Relaxed structures: amorphous Ge47Sb6Se27Te20

A learned potential made each cell by melting and quenching, and DFT then relaxed it at 0 K.

A cell of the glass, with its volume free (Ge47Sb6Se27Te20), relaxed in r2SCAN+rVV10:
100
Lattice="14.1368 0 0 0 14.1368 0 0 0 14.1368" pbc="T T T"
Ge 11.055 7.731 0.21
Se 7.458 2.588 0.413
Ge 5.585 9.546 0.525
Te 13.308 6.288 0.746
Ge 5.037 2.203 0.843
Ge 1.426 3.462 1.217
Se 12.417 14.089 1.187
Ge 5.723 5.981 1.383
Ge 13.301 9.849 1.388
Ge 11.592 11.815 1.387
Te 2.066 0.811 1.718
Ge 11.995 4.144 1.841
Ge 8.122 6.017 1.956
Se 1.16 11.363 2.069
Te 5.767 11.733 2.113
Ge 8.102 13.241 2.149
Se 4.636 4.151 2.369
Te 4.442 8.052 2.42
Se 8.847 8.161 2.677
Ge 1.034 6.214 2.857
Ge 0.065 13.594 2.974
Se 0.03 3.939 3.374
Te 9.943 11.826 3.475
Se 7.632 0.874 3.56
Se 8.433 4.513 3.858
Se 11.413 1.429 3.965
Ge 10.852 5.35 4.023
Te 13.606 8.075 4.114
Se 3.777 13.643 4.387
Sb 5.805 9.951 4.565
Ge 3.046 1.806 4.941
Ge 7.818 8.15 4.875
Ge 9.566 0.131 5.11
Ge 2.892 10.214 5.208
Ge 11.19 3.302 5.41
Te 2.963 5.732 5.56
Ge 13.654 0.995 5.683
Se 5.399 2.482 5.661
Ge 7.379 5.836 5.756
Te 0.221 11.094 5.833
Te 7.18 12.089 6.05
Ge 10.918 6.576 6.195
Sb 9.818 8.966 6.371
Ge 5.223 4.714 6.538
Ge 4.875 13.355 6.476
Sb 13.532 6.976 6.746
Ge 3.297 8.102 6.652
Te 13.283 3.405 6.98
Te 9.286 2.595 7.19
Te 1.946 0.981 7.402
Ge 9.212 5.273 7.419
Se 3.673 11.364 7.413
Te 12.105 13.751 7.402
Ge 1.552 12.549 7.6
Te 5.829 8.291 7.669
Sb 12.879 9.604 7.93
Ge 4.976 1.228 8.152
Ge 2.204 4.148 8.416
Se 9.466 11.43 8.616
Ge 7.033 11.729 8.844
Ge 11.58 1.8 8.874
Ge 8.656 8.266 8.879
Se 7.269 0.232 9.012
Ge 2.5 7.977 8.991
Te 4.852 4.532 9.168
Se 1.102 6.121 9.501
Se 8.518 5.86 9.564
Ge 0.766 9.591 9.7
Se 11.11 8.456 10.06
Te 0.784 12.214 10.066
Te 0.825 2.473 10.406
Sb 4.756 7.943 10.385
Se 4.14 0.009 10.588
Se 10.135 0.068 10.699
Ge 10.076 10.597 10.784
Se 4.141 10.466 11.009
Se 12.171 5.067 11.169
Ge 6.411 0.648 11.27
Te 7.563 9.784 11.408
Ge 11.573 12.496 11.746
Ge 2.707 1.413 11.916
Ge 0.253 8.517 11.886
Sb 7.673 2.925 11.994
Ge 12.111 7.275 12.044
Ge 0.291 4.608 12.162
Ge 10.047 1.564 12.651
Te 3.904 3.491 12.828
Ge 13.098 0.554 12.928
Se 6.656 13.03 12.872
Se 2.263 7.824 13.063
Se 13.756 10.598 13.076
Se 5.753 6.436 13.183
Ge 3.506 9.902 13.227
Ge 1.381 14.106 13.44
Ge 7.576 8.203 13.609
Se 10 11.684 13.726
Ge 1.759 11.632 13.833
Se 13.556 2.853 13.864
Ge 8.654 13.912 13.913
Te 9.709 5.395 14.107

A cell of the glass, with its volume free (Ge47Sb6Se27Te20), relaxed in r2SCAN+rVV10:
100
Lattice="14.1174 0 0 0 14.1174 0 0 0 14.1174" pbc="T T T"
Te 6.521 6.594 0.037
Se 2.585 6.627 0.165
Ge 9.844 8.069 0.261
Se 8.297 10.12 0.321
Se 1.372 10.123 0.422
Se 11.661 4.174 0.694
Ge 10.164 12.116 0.65
Ge 0.069 5.392 0.918
Ge 0.827 13.997 1.001
Ge 5.19 4.003 1.262
Ge 4.464 7.933 1.267
Te 4.023 1.418 1.553
Te 7.699 3.27 1.768
Se 4.512 11.506 1.849
Ge 0.047 11.63 1.793
Se 12.058 10.451 1.896
Ge 7.432 9.354 2.46
Ge 5.766 13.61 2.528
Se 1.581 3.975 2.608
Se 13.301 6.959 2.583
Te 10.312 0.773 2.817
Ge 11.49 3.083 2.828
Ge 2.755 9.557 2.777
Te 4.546 5.812 3.142
Se 0.365 0.531 3.436
Ge 7.373 6.928 3.396
Ge 13.83 2.827 3.587
Se 9.554 8.38 3.6
Ge 1.166 7.55 3.842
Se 7.564 11.401 3.879
Ge 12.293 13.345 4.019
Te 1.092 11.281 4.254
Te 10.338 4.574 4.592
Se 4.395 13.347 4.704
Ge 1.877 5.269 4.783
Se 4.278 9.385 5.087
Sb 5.482 3.131 5.287
Ge 9.127 10.097 5.274
Ge 6.142 7.828 5.467
Ge 0.288 9.066 5.685
Se 0.055 3.669 5.795
Ge 5.712 11.343 5.769
Ge 12.597 5.779 5.893
Se 12.028 8.697 6.01
Sb 9.676 1.817 6.06
Ge 11.32 11.079 6.088
Te 12.057 0.37 6.432
Ge 5.444 0.65 6.377
Se 7.413 3.666 6.934
Sb 3.46 4.467 6.911
Se 7.567 9.204 6.957
Te 1.403 0.332 7.145
Te 7.731 13.711 7.187
Ge 5.116 6.605 7.352
Sb 9.476 6.928 7.442
Te 0.889 6.667 7.742
Ge 1.771 9.26 7.815
Ge 3.784 0.352 8.199
Se 11.583 5.327 8.251
Ge 13.262 11.583 8.318
Ge 7.186 5.637 8.358
Se 10.222 2.45 8.591
Te 10.537 10.983 8.731
Ge 4.009 8.278 8.911
Ge 12.887 7.183 9.348
Ge 10.605 8.403 9.425
Se 14.107 2.908 9.482
Sb 7.987 1.656 9.554
Se 4.15 2.303 9.568
Ge 0.687 0.608 9.667
Se 0.299 9.874 9.716
Te 3.676 12.301 9.723
Se 12.709 13.491 9.942
Ge 6.407 12.992 10.371
Te 3.259 6.287 10.53
Se 7.362 10.735 10.493
Sb 6.212 4.807 10.713
Ge 5.594 9.192 10.708
Se 9.245 13.896 10.926
Ge 2.046 13.505 11.532
Ge 6.872 7.237 11.627
Ge 3.357 1.48 11.701
Ge 13.641 3.518 11.725
Se 8.461 3.593 11.724
Te 9.541 7.336 11.715
Te 13.4 6.176 11.841
Ge 13.392 12.307 12.083
Ge 2.003 8.073 12.231
Te 10.985 11.014 12.381
Se 4.228 9.553 12.734
Ge 11.544 2.509 12.883
Te 1.786 3.074 13.103
Ge 4.147 4.982 13.125
Te 6.092 13.006 13.134
Ge 5.257 1.391 13.301
Ge 8.689 13.939 13.27
Ge 7.67 2.151 13.527
Ge 3.232 11.736 13.812
Te 12.507 0.127 13.915
Ge 12.217 9.074 13.905

A cell of the glass, with its volume free (Ge47Sb6Se27Te20), relaxed in r2SCAN+rVV10:
100
Lattice="14.1804 0 0 0 14.1804 0 0 0 14.1804" pbc="T T T"
Te 3.912 11.07 0.019
Ge 11.815 4.257 0.102
Te 3.24 7.404 0.34
Se 8.882 10.084 0.707
Se 9.027 6.613 0.992
Te 6.83 13.416 1.137
Ge 9.272 1.606 1.322
Ge 5.697 7.74 1.289
Te 14.058 10.353 1.381
Se 12.806 5.939 1.724
Ge 11.125 7.999 1.69
Ge 6.769 1.929 1.766
Sb 1.862 12.305 1.751
Se 10.287 3.703 1.929
Sb 6.36 5.11 1.869
Te 10.949 13.683 1.956
Ge 5.313 10.059 2.197
Sb 3.462 4.428 2.397
Ge 1.614 8.061 2.595
Te 14.093 2.504 2.885
Ge 7.129 11.672 3.141
Te 3.896 1.683 3.194
Ge 12.406 0.766 3.814
Ge 12.107 4.582 3.815
Te 3.239 9.93 3.774
Ge 9.631 12.391 3.999
Se 7.522 2.235 4.051
Ge 8.187 5.787 4.215
Se 11.532 10.9 4.176
Se 10.488 6.645 4.545
Te 0.084 13.359 4.734
Ge 2.133 6.585 4.807
Te 5.477 12.848 4.836
Ge 5.387 2.836 5.021
Ge 1.382 1.632 5.084
Ge 4.237 5.124 5.062
Se 7.367 7.936 5.155
Se 10.78 1.808 5.259
Se 14.104 5.731 5.359
Se 0.886 10.018 6.125
Ge 9.724 13.888 6.062
Ge 5.669 6.8 6.319
Te 8.274 4.377 6.545
Ge 7.173 13.947 6.549
Ge 11.588 10.945 6.582
Ge 2.109 8.079 6.822
Se 9.299 10.399 6.858
Ge 9.718 6.698 6.978
Ge 5.68 1.703 7.162
Se 14.086 2.261 7.327
Te 4.552 9.016 7.358
Sb 12.285 13.435 7.431
Sb 13.075 8.95 7.546
Te 2.997 4.478 7.573
Te 3.51 0.28 7.733
Ge 14.11 4.797 7.679
Te 11.328 4.632 8.103
Se 6.648 12.323 8.312
Ge 1.99 2.292 8.61
Ge 6.017 5.77 8.641
Ge 8.825 11.558 8.862
Se 0.268 12.907 8.853
Ge 6.114 3.275 9.052
Ge 1.873 7.63 9.292
Ge 13.966 10.674 9.429
Ge 4.352 7.431 9.585
Te 10.387 13.5 9.564
Se 7.967 6.681 9.73
Se 11.17 8.171 9.651
Se 1.945 9.9 10.107
Ge 4.943 0.052 10.202
Se 8.087 2.72 10.24
Ge 11.883 5.84 10.347
Ge 0.21 6.177 10.492
Se 4.518 2.576 10.758
Te 12.654 2.371 10.86
Ge 1.05 2.362 10.979
Ge 8.702 10.29 10.954
Se 2.892 13.108 11.199
Ge 7.357 8.279 11.425
Se 5.035 8.78 11.43
Ge 10.981 9.5 11.648
Se 12.719 11.212 11.55
Se 1.662 4.606 11.703
Se 7.466 12.068 11.936
Ge 6.703 2.332 12.257
Sb 10.29 5.663 12.515
Ge 1.863 0.59 12.608
Te 14.152 7.672 12.771
Ge 0.66 10.42 12.877
Te 9.855 1.499 12.981
Te 6.203 4.996 12.996
Ge 4.912 13.445 13.119
Ge 11.582 7.833 13.365
Ge 12.487 1.862 13.511
Ge 3.622 4.622 13.802
Ge 9.017 12.352 13.8
Se 0.406 13.375 13.911
Ge 7.653 8.214 13.978
Se 3.614 1.232 14.064

A cell of the glass, with its volume free (Ge47Sb6Se27Te20), relaxed in r2SCAN+rVV10:
100
Lattice="14.1136 0 0 0 14.1136 0 0 0 14.1136" pbc="T T T"
Ge 7.43 8.372 0.111
Se 8.773 10.434 0.157
Se 1.711 0.505 0.372
Se 11.367 4.065 0.457
Ge 11.544 6.578 0.512
Ge 4.02 8.972 0.623
Se 5.947 12.997 0.794
Te 4.258 6.33 0.907
Te 12.895 11.735 0.89
Sb 13.682 2.511 1.129
Ge 10.922 13.698 1.105
Se 8.529 1.66 1.248
Se 7.851 4.947 1.615
Ge 7.531 11.443 1.964
Ge 6.281 2.769 2.147
Ge 9.801 3.528 2.416
Ge 1.874 13.486 2.439
Te 0.209 6.353 2.459
Ge 5.427 10.084 2.459
Ge 4.201 12.325 2.507
Ge 8.011 7.219 2.559
Ge 11.158 9.3 2.609
Ge 9.517 12.573 3.053
Te 12.254 0.893 3.154
Te 3.267 3.672 3.331
Ge 13.694 12.623 3.284
Te 1.563 9.847 3.432
Ge 2.678 7.367 3.493
Se 10.223 7.101 3.716
Ge 13.379 8.498 3.819
Ge 2.742 1.136 4.045
Ge 6.386 6.772 4.423
Se 10.469 10.831 4.415
Se 8.701 0.165 4.516
Te 4.944 13.881 4.496
Se 5.126 8.878 4.567
Ge 4.825 4.86 5.14
Te 6.577 2.962 5.557
Se 1.041 1.164 5.798
Sb 0.289 3.734 5.82
Ge 2.319 11.207 5.877
Te 10.498 4 5.978
Ge 2.161 7.237 6.002
Te 13.753 11.462 6.205
Ge 10.213 7.195 6.263
Se 13.828 7.21 6.297
Se 7.701 6.785 6.646
Se 7.518 11.175 6.664
Ge 8.761 13.49 6.824
Ge 8.149 4.376 7.028
Ge 3.601 5.568 7.168
Te 11.857 0.704 7.334
Ge 9.456 9.668 7.271
Se 2.549 9.166 7.446
Ge 5.116 8.978 7.632
Te 5.997 0.056 7.796
Sb 12.425 3.395 7.993
Ge 1.836 4.133 7.966
Se 10.964 11.3 8.241
Sb 2.725 1.676 8.457
Se 2.296 12.403 8.718
Ge 13.635 7.383 8.813
Ge 0.002 11.63 8.762
Ge 4.633 6.898 8.989
Ge 7.22 12.056 9.011
Se 11.43 6.518 9.215
Ge 7.804 3.804 9.408
Ge 13.055 13.796 9.424
Se 8.495 9.012 9.535
Ge 9.601 0.777 9.646
Se 5.422 10.418 9.682
Ge 6.366 1.764 9.776
Ge 1.015 5.648 9.786
Ge 13.952 9.526 10.082
Te 0.658 1.406 10.429
Se 4.257 2.621 10.442
Te 6.713 5.968 10.401
Ge 9.819 11.436 10.438
Te 10.086 3.329 10.527
Ge 3.289 11.195 10.521
Ge 2.941 6.83 10.822
Ge 10.32 7.998 10.753
Se 11.268 13.633 11.055
Ge 2.027 9.15 11.216
Sb 13.583 4.42 11.596
Te 7.578 0.503 11.74
Te 11.916 9.87 11.742
Se 3.802 12.783 12.15
Sb 4.35 5.056 12.438
Ge 6.048 11.803 12.601
Se 13.2 6.797 12.708
Te 9.251 6.728 12.807
Se 5.4 9.22 12.774
Ge 0.02 13.367 13.071
Se 12.586 1.248 13.286
Ge 7.739 2.869 13.256
Te 1.726 3.901 13.263
Te 1.59 9.686 13.741
Se 5.328 2.604 14.001
Ge 1.361 6.67 14.054

A cell of the glass, with its volume free (Ge47Sb6Se27Te20), relaxed in r2SCAN+rVV10:
100
Lattice="14.0816 0 0 0 14.0816 0 0 0 14.0816" pbc="T T T"
Ge 9.805 11.817 0.117
Ge 4.821 8.689 0.578
Ge 11.993 3.114 0.709
Se 13.424 7.122 0.674
Ge 7.256 13.077 0.839
Ge 8.541 1.169 1.059
Se 11.788 10.7 1.076
Sb 0.668 9.331 1.157
Te 1.491 12.632 1.246
Te 11.124 0.719 1.547
Ge 11.279 8.3 1.457
Te 5.005 0.607 1.702
Te 6.632 4.746 1.738
Te 0.347 3.614 1.764
Se 10.629 4.837 1.782
Se 2.839 8.172 2.161
Ge 8.361 9.246 2.348
Te 5.923 10.4 2.416
Ge 0.083 0.444 2.677
Ge 7.766 2.651 2.913
Sb 3.481 5.123 3.082
Ge 7.451 6.868 3.186
Ge 12.667 6.805 3.255
Ge 3.918 12.924 3.455
Ge 9.736 3.838 3.791
Te 13.707 9.401 3.867
Se 13.371 12.842 4.311
Te 2.31 0.86 4.453
Sb 3.874 9.396 4.515
Se 9.534 13.549 4.554
Ge 3.933 2.963 4.705
Sb 5.197 6.828 4.669
Ge 6.257 2.029 4.81
Te 11.972 2.728 4.797
Te 1.17 5.677 4.792
Ge 8.917 5.843 4.97
Te 5.963 13.542 5.224
Ge 11.72 0.089 5.3
Ge 1.473 8.242 5.421
Se 7.829 10.211 5.62
Te 10.999 7.157 5.725
Ge 0.737 3.019 6.306
Ge 8.977 12.187 6.482
Se 2.204 11.505 6.584
Se 11.107 10.834 6.679
Se 7.495 2.544 6.793
Ge 7.369 4.989 6.817
Ge 5.672 9.872 6.836
Se 3.29 3.197 7.041
Ge 11.155 3.931 7.188
Ge 3.765 13.526 7.291
Se 0.08 8.394 7.402
Ge 9.531 8.926 7.53
Sb 4.714 5.673 7.585
Ge 12.363 0.061 7.689
Se 13.524 4.574 7.845
Se 0.498 0.917 7.926
Se 6.366 7.913 8.209
Ge 0.718 10.568 8.184
Ge 12.548 11.779 8.433
Te 5.501 11.832 8.695
Ge 7.932 13.124 8.652
Te 10.654 1.67 8.76
Se 8.362 4.806 9.195
Se 11.179 7.658 9.415
Te 2.316 6.218 9.521
Ge 13.551 2.736 9.604
Te 8.752 10.822 9.809
Ge 5.945 4.672 9.867
Te 3.702 1.136 10.006
Ge 8.984 6.972 10.395
Ge 1.545 3.881 10.523
Ge 1.565 10.238 10.493
Ge 11.199 11.301 10.495
Ge 6.777 8.485 10.673
Ge 5.776 2.409 10.931
Se 1.258 12.571 11.078
Ge 3.968 9.556 11.153
Sb 8.075 1.036 11.354
Ge 11.774 9.063 11.353
Te 13.446 5.045 11.715
Se 5.891 6.282 11.718
Ge 3.531 7.125 11.663
Se 0.031 8.823 11.772
Ge 3.806 13.1 11.811
Se 10.918 12.991 12.135
Ge 11.752 3.043 12.259
Te 13.818 1.195 12.445
Se 9.696 5.918 12.456
Se 6.706 13.224 12.527
Ge 2.793 3.828 12.642
Se 5.01 3.043 13.111
Ge 13.685 12.547 13.097
Ge 10.427 8.042 13.233
Se 8.448 2.695 13.322
Se 3.665 10.482 13.399
Se 2.676 6.021 13.6
Te 8.253 9.534 13.566
Ge 3.081 0.252 14.004
Ge 1.567 2.233 14.014

A cell of the glass, with its volume free (Ge47Sb6Se27Te20), relaxed in r2SCAN+rVV10:
100
Lattice="14.1778 0 0 0 14.1778 0 0 0 14.1778" pbc="T T T"
Ge 8.803 6.763 0.043
Ge 13.377 9.171 0.426
Ge 10.968 2.556 0.776
Se 2.557 12.216 0.83
Ge 3.531 0.46 0.941
Se 12.291 7.11 0.939
Ge 0.342 3.596 1.016
Ge 2.511 7.044 1.239
Sb 4.717 3.285 1.319
Ge 0.268 13.109 1.451
Sb 5.077 6.218 1.79
Te 5.741 10.492 2.287
Se 13.504 10.72 2.252
Ge 11.215 11.812 2.405
Te 8.308 13.236 2.362
Se 11.681 0.865 2.462
Ge 2.261 3.166 2.541
Te 8.666 6.214 2.591
Ge 5.527 13.27 2.574
Ge 9.805 3.827 2.754
Se 13.213 4.248 2.929
Se 10.068 9.645 2.874
Se 1.7 0.884 3.203
Ge 13.037 6.679 3.168
Ge 1.315 7.044 3.412
Ge 8.133 10.867 3.449
Te 7.751 2.456 3.843
Ge 13.417 1.447 4.24
Ge 4.961 7.836 4.378
Se 2.34 10.99 4.382
Ge 9.387 0.389 4.548
Sb 1.738 4.704 4.696
Ge 11.13 6.748 4.934
Ge 2.54 8.629 4.888
Se 10.865 4.099 4.985
Se 4.355 5.343 5.01
Te 12.677 13.033 5.19
Ge 4.908 10.965 5.337
Te 4.991 13.708 5.278
Te 7.915 10.941 6.036
Ge 0.758 11.998 6.162
Ge 7.514 13.549 6.172
Ge 8.753 3.649 6.259
Se 6.191 7.958 6.505
Ge 8.014 6.309 6.633
Se 12.966 6.614 6.641
Ge 2.113 8.822 7.318
Se 1.839 13.824 7.33
Se 9.759 1.37 7.356
Ge 4.389 5.33 7.455
Te 13.565 2.543 7.616
Se 3.637 3.055 7.556
Se 9.541 8.065 7.574
Ge 10.925 13.152 7.567
Te 0.004 10.229 7.948
Te 4.225 10.323 8.013
Ge 11.332 6.646 8.303
Ge 6.593 5.587 8.641
Ge 2.75 6.821 8.605
Ge 7.026 13.308 8.711
Se 10.112 4.628 8.752
Ge 11.317 2.465 8.871
Se 0.936 5.356 8.861
Ge 3.199 12.617 8.871
Se 4.85 0.107 9.258
Ge 2.397 3.559 9.541
Se 12.461 13.445 9.465
Se 6.896 11.161 9.738
Se 10.218 10.767 9.779
Se 6.288 7.482 10.034
Sb 0.61 1.612 10.073
Ge 9.216 8.463 10.3
Te 6.414 3.529 10.499
Se 11.677 7.497 10.532
Ge 12.438 9.97 10.515
Te 8.552 0.254 10.579
Ge 11.305 0.89 10.928
Sb 3.85 7.203 11.019
Te 1.708 12.166 10.996
Ge 4.052 4.491 11.161
Ge 8.565 11.85 11.471
Se 13.4 3.306 11.611
Te 0.7 6.887 12.082
Te 9.857 4.92 12.78
Se 4.967 10.155 12.794
Ge 3.628 12.092 12.766
Ge 11.783 10.079 12.959
Se 2.229 1.484 13.055
Te 5.49 13.875 13.113
Ge 7.444 3.788 13.231
Ge 13.618 13.679 13.194
Ge 3.242 3.67 13.323
Te 9.266 9.227 13.35
Te 6.248 6.912 13.52
Ge 13.24 2.03 13.708
Sb 1.698 9.012 13.681
Te 11.161 12.51 13.678
Ge 6.838 11.488 13.838
Te 8.76 1.432 13.997
Ge 1.517 5.32 13.993
